Relaxed structures: K(110) on Ti2N(110) (anti-rutile structure)

The metal film is strained to fit the substrate, and the learned potential PET-MAD placed it. DFT then relaxed the substrate's upper half and the film's two nearest planes, with the rest of the film rigid.

The strained film alone (24 K atoms), relaxed in r2SCAN+rVV10:
24
Lattice="0 9.0557 0 -13.9298 0 0 0 0 34.6587" pbc="T T F"
K -5.828 3.378 17.721
K -1.057 4.064 17.721
K -5.883 7.801 17.733
K -1.135 8.512 17.722
K -10.433 5.931 18.003
K -10.44 1.396 18.062
K -12.822 3.016 21.54
K -8.084 4.295 21.517
K -3.488 5.934 21.528
K -12.811 7.54 21.515
K -8.07 8.814 21.539
K -3.481 1.388 21.554
K -10.477 1.336 25.377
K -5.834 2.846 25.377
K -1.19 4.355 25.377
K -10.477 5.864 25.377
K -5.834 7.374 25.377
K -1.19 8.883 25.377
K -3.512 1.336 29.126
K -12.798 2.846 29.126
K -8.155 4.355 29.126
K -3.512 5.864 29.126
K -12.798 7.374 29.126
K -8.155 8.883 29.126

The substrate's slab alone (36 N and 72 Ti atoms), relaxed in r2SCAN+rVV10:
108
Lattice="0 9.0557 0 -13.9298 0 0 0 0 34.6587" pbc="T T F"
Ti -10.447 3.016 5.5
Ti -3.482 3.016 5.5
Ti -10.447 6.035 5.5
Ti -3.482 6.035 5.5
Ti -10.447 9.053 5.5
Ti -3.482 9.053 5.5
N -6.966 3.017 6.722
N -0.001 3.017 6.722
N -6.966 6.035 6.722
N -0.001 6.035 6.722
N -6.966 9.054 6.722
N -0.001 9.054 6.722
Ti -12.555 1.507 6.793
N -10.449 1.507 6.791
Ti -8.343 1.508 6.791
Ti -5.59 1.507 6.793
N -3.484 1.507 6.791
Ti -1.378 1.508 6.791
Ti -12.555 4.526 6.793
N -10.449 4.526 6.791
Ti -8.343 4.526 6.791
Ti -5.59 4.526 6.793
N -3.484 4.526 6.791
Ti -1.378 4.526 6.791
Ti -12.555 7.544 6.793
N -10.449 7.544 6.791
Ti -8.343 7.545 6.791
Ti -5.59 7.544 6.793
N -3.484 7.544 6.791
Ti -1.378 7.545 6.791
Ti -10.447 3.017 8.202
Ti -3.483 3.017 8.202
Ti -10.447 6.036 8.202
Ti -3.483 6.036 8.202
Ti -10.447 9.054 8.202
Ti -3.483 9.054 8.202
Ti -6.966 0 8.864
Ti -0.001 0 8.864
Ti -6.966 3.018 8.864
Ti -0.001 3.018 8.864
Ti -6.966 6.037 8.864
Ti -0.001 6.037 8.864
N -10.447 0 10.272
N -3.482 0 10.272
Ti -11.863 1.509 10.272
Ti -9.032 1.509 10.272
N -6.965 1.509 10.272
Ti -4.898 1.509 10.272
Ti -2.067 1.509 10.272
N 0 1.509 10.272
N -10.447 3.019 10.272
N -3.482 3.019 10.272
Ti -11.863 4.528 10.272
Ti -9.032 4.528 10.272
N -6.965 4.528 10.272
Ti -4.898 4.528 10.272
Ti -2.067 4.528 10.272
N 0 4.528 10.272
N -10.447 6.037 10.272
N -3.482 6.037 10.272
Ti -11.863 7.546 10.272
Ti -9.032 7.546 10.272
N -6.965 7.546 10.272
Ti -4.898 7.546 10.272
Ti -2.067 7.546 10.272
N 0 7.546 10.272
Ti -6.965 0 11.679
Ti 0 0 11.679
Ti -6.965 3.018 11.679
Ti 0 3.018 11.679
Ti -6.965 6.037 11.679
Ti 0 6.037 11.679
Ti -10.447 3.017 12.34
Ti -3.483 3.017 12.34
Ti -10.447 6.036 12.34
Ti -3.483 6.036 12.34
Ti -10.447 9.054 12.34
Ti -3.483 9.054 12.34
N -10.447 1.507 13.75
N -3.482 1.507 13.75
N -10.447 4.526 13.75
N -3.482 4.526 13.75
N -10.447 7.544 13.75
N -3.482 7.544 13.75
Ti -12.553 1.508 13.752
Ti -8.342 1.508 13.752
Ti -5.588 1.508 13.752
Ti -1.377 1.508 13.752
N -6.965 3.017 13.821
N 0 3.017 13.821
Ti -12.553 4.526 13.752
Ti -8.342 4.526 13.752
Ti -5.588 4.526 13.752
Ti -1.377 4.526 13.752
N -6.965 6.035 13.821
N 0 6.035 13.821
Ti -12.553 7.545 13.752
Ti -8.342 7.545 13.752
Ti -5.588 7.545 13.752
Ti -1.377 7.545 13.752
N -6.965 9.054 13.821
N 0 9.054 13.821
Ti -10.447 3.016 15.042
Ti -3.483 3.016 15.042
Ti -10.447 6.035 15.042
Ti -3.483 6.035 15.042
Ti -10.447 9.053 15.042
Ti -3.483 9.053 15.042

The strained film alone (24 K atoms), relaxed in r2SCAN+rVV10:
24
Lattice="0 9.0557 0 -13.9298 0 0 0 0 34.6587" pbc="T T F"
K -10.393 1.328 17.334
K -5.75 2.837 17.334
K -1.106 4.346 17.334
K -10.393 5.855 17.334
K -5.75 7.365 17.334
K -1.106 8.874 17.334
K -3.428 1.328 21.083
K -12.714 2.837 21.083
K -8.071 4.346 21.083
K -3.428 5.855 21.083
K -12.714 7.365 21.083
K -8.071 8.874 21.083
K -10.393 1.328 24.831
K -5.75 2.837 24.831
K -1.106 4.346 24.831
K -10.393 5.855 24.831
K -5.75 7.365 24.831
K -1.106 8.874 24.831
K -3.428 1.328 28.58
K -12.714 2.837 28.58
K -8.071 4.346 28.58
K -3.428 5.855 28.58
K -12.714 7.365 28.58
K -8.071 8.874 28.58
